Relaxed crystal structures

Na2LiAs (Cmcm), relaxed in PBE:
{"group": "Cmcm", "cell": {"a": 8.843, "b": 7.659, "c": 5.448}, "sites": [["Na", "8g", 0.1714, 0.3653, 0.25], ["Li", "4a", 0, 0, 0], ["As", "4c", 0, 0.733, 0.25]]}

NaCaAu2 (Cmcm), relaxed in PBE:
{"group": "Cmcm", "cell": {"a": 7.542, "b": 9.1, "c": 5.573}, "sites": [["Au", "8g", 0.1864, 0.3177, 0.25], ["Na", "4a", 0, 0, 0], ["Ca", "4c", 0, 0.6233, 0.25]]}

NaLaAu2 (Cmcm), relaxed in PBE:
{"group": "Cmcm", "cell": {"a": 7.576, "b": 9.533, "c": 5.716}, "sites": [["Au", "8g", 0.1871, 0.3305, 0.25], ["Na", "4a", 0, 0, 0], ["La", "4c", 0, 0.631, 0.25]]}

NaYAu2 (Cmcm), relaxed in PBE:
{"group": "Cmcm", "cell": {"a": 7.543, "b": 8.962, "c": 5.453}, "sites": [["Au", "8g", 0.1855, 0.3189, 0.25], ["Na", "4a", 0, 0, 0], ["Y", "4c", 0, 0.6262, 0.25]]}

NaEuAu2 (Cmcm), relaxed in PBE:
{"group": "Cmcm", "cell": {"a": 7.54, "b": 9.428, "c": 5.702}, "sites": [["Au", "8g", 0.1875, 0.3244, 0.25], ["Na", "4a", 0, 0, 0], ["Eu", "4c", 0, 0.6248, 0.25]]}

NaSrAu2 (Cmcm), no spin, relaxed in PBE:
{"group": "Cmcm", "cell": {"a": 7.499, "b": 9.818, "c": 5.92}, "sites": [["Au", "8g", 0.1876, 0.3356, 0.25], ["Na", "4a", 0, 0, 0], ["Sr", "4c", 0, 0.6315, 0.25]]}

SrAu2 (Imma), no spin, relaxed in PBE:
{"group": "Imma", "cell": {"a": 4.799, "b": 7.647, "c": 8.327}, "sites": [["Sr", "4e", 0, 0.25, 0.5338], ["Au", "8h", 0, 0.0393, 0.164]]}

NaYbAu2 (Cmcm), relaxed in PBE:
{"group": "Cmcm", "cell": {"a": 7.518, "b": 9.053, "c": 5.496}, "sites": [["Au", "8g", 0.187, 0.3171, 0.25], ["Na", "4a", 0, 0, 0], ["Yb", "4c", 0, 0.6209, 0.25]]}

NaLaAs2 (Cmcm), relaxed in PBE:
{"group": "Cmcm", "cell": {"a": 6.584, "b": 10.407, "c": 6.151}, "sites": [["As", "8g", 0.187, 0.3642, 0.25], ["Na", "4a", 0, 0, 0], ["La", "4c", 0, 0.6442, 0.25]]}

NaLaGe2 (Cmcm), relaxed in PBE:
{"group": "Cmcm", "cell": {"a": 6.973, "b": 9.94, "c": 6.159}, "sites": [["Ge", "8g", 0.1724, 0.3529, 0.25], ["Na", "4a", 0, 0, 0], ["La", "4c", 0, 0.6504, 0.25]]}

Na2NiTe (Cmcm), relaxed in PBE:
{"group": "Cmcm", "cell": {"a": 9.376, "b": 7.137, "c": 5.682}, "sites": [["Na", "8g", 0.1735, 0.3235, 0.25], ["Ni", "4a", 0, 0, 0], ["Te", "4c", 0, 0.722, 0.25]]}
